Relaxed crystal structures

ZnBe3Se4 (P-43m), relaxed in r2SCAN:
{"group": "P-43m", "cell": {"a": 5.293}, "sites": [["Zn", "1a", 0, 0, 0], ["Be", "3c", 0, 0.5, 0.5], ["Se", "4e", 0.2618, 0.2618, 0.2618]]}

ZnBe2Te3 (Cc), relaxed in r2SCAN:
{"group": "Cc", "cell": {"a": 7.108, "b": 12.336, "c": 7.1, "beta": 109.23}, "sites": [["Zn", "4a", 0, 0.0858, 0], ["Be", "4a", 0.0001, 0.4168, 0.0009], ["Be", "4a", 0.0013, 0.2538, 0.5014], ["Te", "4a", 0.1082, 0.4181, 0.3688], ["Te", "4a", 0.1328, 0.26, 0.8704], ["Te", "4a", 0.1368, 0.0931, 0.39]]}

Hg3ZnTe4 (I-42m), relaxed in r2SCAN:
{"group": "I-42m", "cell": {"a": 6.455, "c": 12.892}, "sites": [["Hg", "2a", 0, 0, 0], ["Hg", "4d", 0, 0.5, 0.25], ["Zn", "2b", 0, 0, 0.5], ["Te", "8i", 0.2372, 0.2372, 0.3805]]}

MgZn2Te3 (Cc), relaxed in r2SCAN:
{"group": "Cc", "cell": {"a": 7.63, "b": 13.249, "c": 7.611, "beta": 109.25}, "sites": [["Mg", "4a", 0, 0.0854, 0], ["Zn", "4a", 0.0004, 0.2534, 0.4995], ["Zn", "4a", 0.0012, 0.417, -0.0003], ["Te", "4a", 0.3682, 0.4097, 0.1143], ["Te", "4a", 0.3703, 0.2425, 0.6287], ["Te", "4a", 0.3875, 0.0821, 0.1297]]}

Zn2GeS4 (I-42m), relaxed in r2SCAN:
{"group": "I-42m", "cell": {"a": 5.456, "c": 9.988}, "sites": [["Zn", "4d", 0, 0.5, 0.25], ["Ge", "2a", 0, 0, 0], ["S", "8i", 0.2445, 0.2445, 0.1179]]}

Zn2GeS4 (I-4), relaxed in r2SCAN:
{"group": "I-4", "cell": {"a": 5.214, "c": 10.644}, "sites": [["Zn", "2a", 0, 0, 0], ["Zn", "2c", 0, 0.5, 0.25], ["Ge", "2b", 0, 0, 0.5], ["S", "8g", 0.2718, 0.248, 0.1275]]}

AgZn2GaS4 (I-42m), relaxed in r2SCAN:
{"group": "I-42m", "cell": {"a": 5.553, "c": 10.637}, "sites": [["Ag", "2a", 0, 0, 0], ["Zn", "4d", 0, 0.5, 0.25], ["Ga", "2b", 0, 0, 0.5], ["S", "8i", 0.2313, 0.2313, 0.3702]]}

AgZn2GaS4 (Pmn21), relaxed in r2SCAN:
{"group": "Pmn2_1", "cell": {"a": 7.807, "b": 6.62, "c": 6.362}, "sites": [["Zn", "4b", 0.2509, 0.3329, 0], ["Ag", "2a", 0, 0.8404, 0.0083], ["Ga", "2a", 0, 0.179, 0.4988], ["S", "2a", 0, 0.8454, 0.4039], ["S", "2a", 0, 0.1975, 0.8583], ["S", "4b", 0.235, 0.3381, 0.3678]]}

Zn2GeS4 (Pmn21), relaxed in r2SCAN:
{"group": "Pmn2_1", "cell": {"a": 7.658, "b": 6.35, "c": 6.118}, "sites": [["Zn", "4b", 0.2527, 0.3248, 0], ["Ge", "2a", 0, 0.1766, 0.4987], ["S", "2a", 0, 0.8496, 0.3671], ["S", "2a", 0, 0.1697, 0.8629], ["S", "4b", 0.2461, 0.3245, 0.3833]]}
